Relaxed structures: Au10In3 with Sb on 1 of 6 In sites

The cell and atoms relaxed within their starting symmetry. The learned potential PET-MAD chose the sites of any additives.

The crystal (Au20In5Sb), relaxed in r2SCAN:
{"group": "Pm", "cell": {"a": 10.603, "b": 4.832, "c": 10.754, "beta": 119.46}, "sites": [["Au", "1a", 0.0235, 0, 0.4396], ["Au", "1a", 0.1745, 0, 0.0445], ["Au", "1a", 0.3367, 0, 0.6743], ["Au", "1a", 0.411, 0, 0.979], ["Au", "1a", 0.4913, 0, 0.2779], ["Au", "1a", 0.5672, 0, 0.5916], ["Au", "1a", 0.7247, 0, 0.2063], ["Au", "1a", 0.7932, 0, 0.5129], ["Au", "1a", 0.8698, 0, 0.8181], ["Au", "1a", 0.9434, 0, 0.121], ["Au", "1b", 0.0468, 0.5, 0.8679], ["Au", "1b", 0.1218, 0.5, 0.1698], ["Au", "1b", 0.21, 0.5, 0.4941], ["Au", "1b", 0.2807, 0.5, 0.7997], ["Au", "1b", 0.4383, 0.5, 0.4115], ["Au", "1b", 0.5127, 0.5, 0.7205], ["Au", "1b", 0.5905, 0.5, 0.0253], ["Au", "1b", 0.6688, 0.5, 0.3311], ["Au", "1b", 0.8174, 0.5, 0.9453], ["Au", "1b", 0.9762, 0.5, 0.5651], ["In", "1a", 0.103, 0, 0.7423], ["In", "1a", 0.6365, 0, 0.8963], ["In", "1b", 0.3623, 0.5, 0.1074], ["In", "1b", 0.7414, 0.5, 0.6357], ["In", "1b", 0.9019, 0.5, 0.2607], ["Sb", "1a", 0.2563, 0, 0.3621]]}
